Relaxed surfaces of V2O5 (Pnma)

Miller indices refer to the conventional cell with roughly a = 10.0 Å, b = 3.6 Å, c = 10.0 Å. A slab's termination, or an adsorbate's site, needn't be the most stable one. Unless it was free, the lattice is the bulk crystal's, which may come from another functional.

A (001) slab (40 O and 16 V atoms), relaxed in r2SCAN+rVV10:
56
Lattice="3.555 0 0 0 9.8957 0 0 0 34.21" pbc="T T F"
O 2.666 9.886 7.316
O 2.666 2.493 8.286
O 0.889 6.994 8.497
V 2.666 0.741 8.679
O 0.889 0.688 9.306
O 0.889 4.222 9.36
V 2.666 3.675 9.61
V 0.889 6.189 9.842
O 2.666 5.635 10.047
O 2.666 9.279 10.141
V 0.889 9.223 10.749
O 2.666 2.782 10.903
O 0.889 7.487 11.071
O 0.889 0.033 12.159
O 0.889 4.99 12.201
O 0.889 2.53 13.229
O 2.666 7.792 13.479
V 0.889 4.251 13.595
O 2.666 4.311 14.209
O 2.666 0.698 14.273
V 0.889 1.241 14.475
V 2.666 8.643 14.8
O 0.889 9.185 15.002
O 0.889 5.579 15.075
V 2.666 5.64 15.69
O 0.889 2.087 15.799
O 2.666 7.362 16.054
O 2.666 4.902 17.083
O 2.666 9.85 17.127
O 2.666 2.414 18.156
O 0.889 7.035 18.411
V 2.666 0.693 18.52
O 0.889 0.632 19.135
O 0.889 4.237 19.208
V 2.666 3.695 19.41
V 0.889 6.189 19.735
O 2.666 5.646 19.937
O 2.666 9.259 20.001
V 0.889 9.199 20.615
O 2.666 2.844 20.731
O 0.889 7.478 20.981
O 0.889 0.042 22.009
O 0.889 4.981 22.051
O 0.889 2.539 23.139
O 2.666 7.729 23.307
V 0.889 4.275 23.461
O 2.666 4.331 24.069
O 2.666 0.688 24.163
V 0.889 1.241 24.368
V 2.666 8.623 24.6
O 0.889 5.636 24.904
O 0.889 9.17 24.85
V 2.666 5.689 25.531
O 0.889 2.046 25.713
O 2.666 7.441 25.924
O 2.666 4.938 26.894
